Relaxed structures from a DFT study of rutile TiO2; (001) film clamped to the lattice of RhO2

They can include metastable forms, forms that only their symmetry keeps from distorting, and reference structures, such as a clean host or a free molecule. Many lattices were held, and may come from another functional. Learned potentials proposed many of the starting structures, and made any amorphous part.

A crystal, started in the rutile structure (RhO2), loosely relaxed in PBEsol with the lattice free:
{"group": "P4_2/mnm", "cell": {"a": 4.467, "c": 3.08}, "sites": [["O", "4f", 0.193, 0.807, 0.5], ["Rh", "2a", 0, 0, 0]]}

A crystal, started in the rutile structure (RhO2), loosely relaxed in r2SCAN+rVV10 with the lattice free:
{"group": "P4_2/mnm", "cell": {"a": 4.472, "c": 3.085}, "sites": [["O", "4f", 0.1932, 0.8068, 0.5], ["Rh", "2a", 0, 0, 0]]}

A crystal, started in the rutile structure (RhO2), loosely relaxed in LDA with the lattice free:
{"group": "P4_2/mnm", "cell": {"a": 4.428, "c": 3.061}, "sites": [["O", "4f", 0.1929, 0.8071, 0.5], ["Rh", "2a", 0, 0, 0]]}

A crystal, started in the rutile structure (TiO2), relaxed in LDA while clamped as a (001) film:
{"group": "P4_2/mnm", "cell": {"a": 4.428, "c": 2.978}, "sites": [["O", "4g", 0.1962, 0.8038, 0], ["Ti", "2b", 0, 0, 0.5]]}
